Relaxed surfaces of Mg3WO6 (R-3)

Miller indices refer to the conventional cell with roughly a = 8.6 Å, c = 10.4 Å. A slab's termination, or an adsorbate's site, needn't be the most stable one. Unless it was free, the lattice is the bulk crystal's, which may come from another functional.

A (3-1-24) slab (36 Mg, 72 O and 12 W atoms), relaxed in r2SCAN:
120
Lattice="6.0183 0 0 -0.3072 19.1742 0 0 0 27.3118" pbc="T T F"
O 2.083 14.509 7.468
O 5.723 2.164 7.836
O 3.029 11.776 8.011
O 0.756 4.763 8.231
Mg 5.02 12.132 8.45
Mg 1.78 16.198 8.527
Mg 4.137 1.25 8.59
W 2.476 13.382 8.8
O -0.057 16.429 8.762
W 5.656 3.563 8.972
O 4.264 13.873 8.998
O 3.812 3.209 9.072
O 2.332 0.855 9.213
O 4.97 10.35 9.21
O 0.681 12.716 9.187
Mg 0.813 6.148 9.688
Mg 2.998 10.49 9.677
O 2.892 17.397 9.665
O 5.775 7.743 9.76
Mg -0.183 14.735 9.78
Mg 5.028 17.569 9.938
O 1.925 14.821 10.057
O 5.195 5.118 10.205
O 4.613 0.314 10.294
Mg 2.432 2.712 10.36
O 0.446 2.794 10.416
O 1.328 9.904 10.523
O 2.862 12.236 10.577
Mg 4.159 6.791 10.653
W 5.559 9.369 10.663
W 2.321 18.9 10.683
O 3.717 8.791 10.931
O 2.204 6.427 11.021
O 0.596 18.364 10.955
Mg 0.963 12.071 11.22
O 4.796 16.069 11.273
Mg 2.74 15.906 11.466
Mg 5.976 1.044 11.562
O 5.757 13.618 11.731
O 2.347 1.28 11.78
O 2.996 3.926 11.793
O 5.252 10.911 11.847
Mg 5.135 4.286 12.011
Mg 2.09 8.546 12.106
Mg 3.976 12.491 12.144
O 2.823 17.933 12.299
O 0.055 8.493 12.378
O 4.31 6.15 12.57
O 1.14 15.757 12.703
O 5.087 2.484 12.844
W 2.504 5.496 12.798
W 5.332 15.116 12.787
O 3.562 14.44 12.916
O 0.704 4.974 12.993
O 1.919 12.209 13.03
Mg 3.026 2.425 13.267
Mg 0.849 17.696 13.287
O 5.953 0.096 13.374
O 2.922 9.641 13.619
Mg 5.123 9.85 13.644
Mg 5.838 6.893 13.668
O 2.021 7.102 13.693
O 5.009 16.646 13.938
Mg 1.917 14.317 14.045
Mg 3.787 18.221 14.025
O 3.024 4.534 14.282
O 4.239 11.769 14.319
O 1.381 2.303 14.396
W 5.629 1.627 14.524
W 2.439 11.247 14.514
O -0.144 14.259 14.468
O 3.804 0.986 14.608
O 0.634 10.592 14.742
O 4.889 8.249 14.934
O 1.813 17.984 15.013
Mg 0.967 4.252 15.168
Mg 2.853 8.197 15.205
Mg -0.191 12.457 15.301
O 5.71 5.832 15.464
O 1.947 12.816 15.519
O 2.597 15.463 15.532
O 5.205 3.125 15.581
Mg 2.203 0.837 15.846
Mg 4.985 15.698 15.75
O 0.147 0.674 16.039
Mg 3.98 4.672 16.092
O 2.739 10.315 16.291
O 1.227 7.952 16.381
O 4.04 17.553 16.357
W 5.402 7.374 16.649
W 2.315 17.016 16.629
O 2.081 4.506 16.735
Mg 0.784 9.952 16.659
O 3.615 6.838 16.789
O 4.497 13.949 16.896
Mg 2.512 14.031 16.952
O 0.331 16.428 17.018
O 5.766 11.625 17.107
O 3.018 1.922 17.255
Mg 5.626 18.348 17.374
Mg 5.126 2.008 17.532
Mg 1.946 6.253 17.635
O 5.187 9 17.552
Mg 4.13 10.595 17.624
O 1.744 18.52 17.647
O 4.262 4.026 18.125
O -0.027 6.392 18.102
O 2.611 15.888 18.099
O 1.131 13.534 18.24
O 0.679 2.87 18.314
W 5.306 13.179 18.34
W 2.467 3.361 18.511
O 5 0.314 18.55
Mg 0.807 15.492 18.721
Mg 3.163 0.545 18.785
Mg 5.941 4.611 18.862
O 4.188 11.979 19.08
O 1.914 4.967 19.301
O 5.239 14.579 19.476
O 2.86 2.233 19.844

A (10-14) slab (30 Mg, 60 O and 10 W atoms), relaxed in r2SCAN:
100
Lattice="8.6191 0 0 0 10.5123 0 0 0 27.2777" pbc="T T F"
O 4.912 4.337 7.26
O 3.094 0.92 7.642
Mg 3.801 2.785 7.596
O 2.817 6.238 7.836
O 8.085 4.421 8.16
O 5.546 6.913 8.191
O 5.37 1.721 8.281
W 4.362 5.568 8.519
Mg 6.59 3.304 8.575
W 4.231 0.356 8.921
Mg 1.207 4.55 8.935
Mg 7.282 6.035 8.869
O 3.107 3.87 9.09
O 3.576 9.134 9.081
Mg 2.29 7.577 9.252
O 0.7 6.342 9.663
O 5.749 4.821 9.751
O 5.836 10.167 9.8
O 0.538 0.851 9.878
Mg 5.185 8.106 10.066
O 3.75 6.552 10.21
O 7.186 7.798 10.155
Mg 7.792 9.839 10.154
O 3.547 1.1 10.433
O 7.01 2.496 10.385
O 1.004 8.774 10.471
O 1.005 3.539 10.724
Mg 3.044 3.098 10.936
Mg 1.995 10.383 11.079
W 0.018 2.016 11.23
W 0.069 7.22 11.22
Mg 5.736 1.124 11.45
Mg 6.414 4.167 11.515
O 7.751 5.699 11.828
O 7.592 0.416 11.875
O 4.872 2.846 12.068
O 4.967 8.048 12.13
Mg 3.585 6.382 12.184
O 1.486 1.44 12.295
O 1.564 6.728 12.261
O 2.826 4.368 12.575
Mg 0.805 4.623 12.609
O 7.929 3.08 12.708
O 8.045 8.209 12.723
O 2.671 9.548 12.747
O 5.242 5.315 12.925
O 5.195 0.13 13.097
Mg 6.481 6.881 13.255
Mg 7.262 9.929 13.526
W 4.31 3.797 13.639
W 4.31 9.053 13.639
Mg 1.357 8.177 13.752
Mg 2.138 0.714 14.023
O 3.424 7.465 14.181
O 3.377 2.279 14.353
O 5.948 8.559 14.53
O 0.69 4.514 14.569
O 0.574 9.897 14.555
Mg 7.814 2.971 14.669
O 5.793 3.226 14.702
O 7.055 0.867 15.017
O 7.134 6.155 14.982
Mg 5.034 1.212 15.094
O 3.652 10.059 15.148
O 3.747 4.748 15.21
O 0.868 1.895 15.45
O 1.027 7.178 15.403
Mg 2.205 3.427 15.762
Mg 2.883 6.471 15.827
W 8.601 5.579 16.048
W 8.55 0.374 16.058
Mg 6.624 7.723 16.199
Mg 5.575 4.496 16.342
O 7.614 4.055 16.554
O 5.072 6.495 16.845
O 7.615 9.332 16.806
O 1.609 5.098 16.893
O 4.869 1.042 17.068
Mg 0.827 8.268 17.124
O 1.433 10.309 17.122
Mg 3.434 10.001 17.212
O 8.081 6.744 17.4
O 2.87 2.774 17.527
O 2.784 7.939 17.478
O 7.919 1.252 17.615
Mg 6.329 0.017 18.026
O 5.512 3.725 18.188
O 5.044 8.973 18.196
Mg 7.413 3.044 18.343
Mg 1.338 1.559 18.408
W 4.388 7.239 18.357
Mg 2.029 4.29 18.703
W 4.257 2.027 18.758
O 3.249 5.874 18.997
O 3.073 0.682 19.087
O 0.534 3.173 19.118
O 5.803 1.356 19.441
O 5.525 6.674 19.636
Mg 4.818 4.809 19.682
O 3.707 3.257 20.017

A (31-42) slab (36 Mg, 72 O and 12 W atoms), relaxed in r2SCAN with the first 42 atoms held:
120
Lattice="6.0183 0 0 -0.6143 18.8753 0 0 0 25.7752" pbc="T T F"
Mg 0.985 11.608 10.737
Mg 3.958 12.569 11.204
O 4.663 0.118 11.375
O 1.34 9.677 11.457
Mg 1.975 15.026 11.568
Mg 0.173 1.341 11.823
O 2.374 1.65 11.8
O -0.093 15.179 11.837
O 3.135 5.631 11.875
W 5.558 9.237 11.929
O 5.19 11.114 11.888
W 2.241 18.674 11.929
O 5.19 3.294 12.021
O -0.093 7.36 11.97
O 1.962 12.842 11.983
Mg 4.924 17.133 12.035
O 2.723 16.824 12.058
Mg 3.122 3.448 12.29
O 3.757 8.797 12.401
O 0.434 18.355 12.483
Mg 1.139 5.905 12.654
Mg 4.111 6.866 13.121
O 4.202 13.291 13.292
O 1.494 3.974 13.374
Mg 2.128 9.323 13.485
Mg -0.288 14.513 13.74
O 1.913 14.823 13.717
W 5.711 3.534 13.846
O 5.343 5.411 13.805
O 0.061 9.476 13.754
W 2.395 12.972 13.846
O 2.674 18.804 13.792
O 0.061 1.657 13.887
O 2.116 7.14 13.9
O 4.729 16.467 13.938
O 2.877 11.121 13.975
Mg 5.078 11.43 13.952
Mg 2.661 16.62 14.207
O 3.91 3.094 14.318
O 0.588 12.652 14.4
Mg 1.293 0.202 14.571
Mg 4.265 1.163 15.038
O 5.891 1.901 6.342
O 4.269 11.444 7.424
O 1.894 12.792 7.711
Mg 4.881 5.651 7.845
O -0.026 7.374 7.9
Mg 1.955 7.574 7.92
O 3.1 9.22 7.853
W 5.465 1.838 7.998
O 0.811 10.479 8.014
Mg -0.23 12.642 8.008
O 2.845 5.774 8.071
Mg 5.189 9.25 8.064
W 2.59 11.13 8.079
O 2.489 16.817 8.142
O 5.334 3.768 8.153
O 4.865 14.498 8.177
O 0.034 0.05 8.274
O 3.736 1.353 8.315
Mg 2.839 14.956 8.452
Mg 0.792 17.567 8.728
Mg 3.685 18.09 8.969
O 1.209 14.908 9.598
Mg 2.385 1.796 9.709
O 0.448 2.151 9.749
O 4.648 5.849 9.845
O 5.133 16.733 9.812
O 2.128 7.416 9.905
O 2.846 11.218 9.88
W 5.431 14.886 9.945
W 2.798 5.471 9.974
Mg 0.116 7.081 9.989
O -0.363 12.803 9.978
O 3.123 3.66 10.055
Mg 5.564 3.933 10.134
O 5.033 9.025 10.079
O 1.787 18.607 10.086
O 1.004 5.21 10.521
Mg 2.982 9.046 10.483
O 3.649 14.448 10.518
Mg 2.268 3.725 15.292
O 4.246 7.561 15.254
O 0.987 17.198 15.258
Mg 5.705 8.837 15.641
O 0.218 3.746 15.696
O 2.127 9.111 15.72
O 2.849 13.039 15.689
Mg 5.134 5.69 15.786
W 2.452 7.3 15.801
W 5.223 16.76 15.83
O 4.999 18.843 15.797
O 2.404 1.553 15.895
O 3.122 5.355 15.87
O 0.602 6.922 15.93
O 4.802 10.62 16.026
O 5.521 14.913 15.964
Mg 2.865 10.974 16.066
O 3.427 16.738 16.177
Mg 0.951 13.556 16.806
Mg 3.844 14.079 17.047
Mg 1.797 16.69 17.323
O 1.515 11.418 17.46
O 5.217 12.721 17.501
O -0.083 9.003 17.622
O 2.147 14.829 17.633
O -0.229 17.148 17.598
W 2.66 1.64 17.696
Mg 0.061 3.521 17.711
O 2.406 6.996 17.704
Mg 5.481 0.129 17.767
O 4.44 2.292 17.761
W -0.214 10.933 17.777
O 2.151 3.55 17.922
Mg 3.295 5.197 17.855
O 5.276 5.397 17.875
Mg 0.37 7.12 17.93
O 2.742 18.854 18.065
O 0.981 1.327 18.351
O 5.378 10.869 19.433
